Relaxed crystal structures

Sr3GeO (Pnma), relaxed in HSEsol:
{"group": "Pnma", "cell": {"a": 7.058, "b": 10.008, "c": 7.067}, "sites": [["Sr", "4c", 0.0066, 0.25, 0.0555], ["Sr", "8d", 0.2255, 0.0286, 0.7252], ["Ge", "4c", 0.4825, 0.25, -0.0044], ["O", "4a", 0, 0, 0]]}
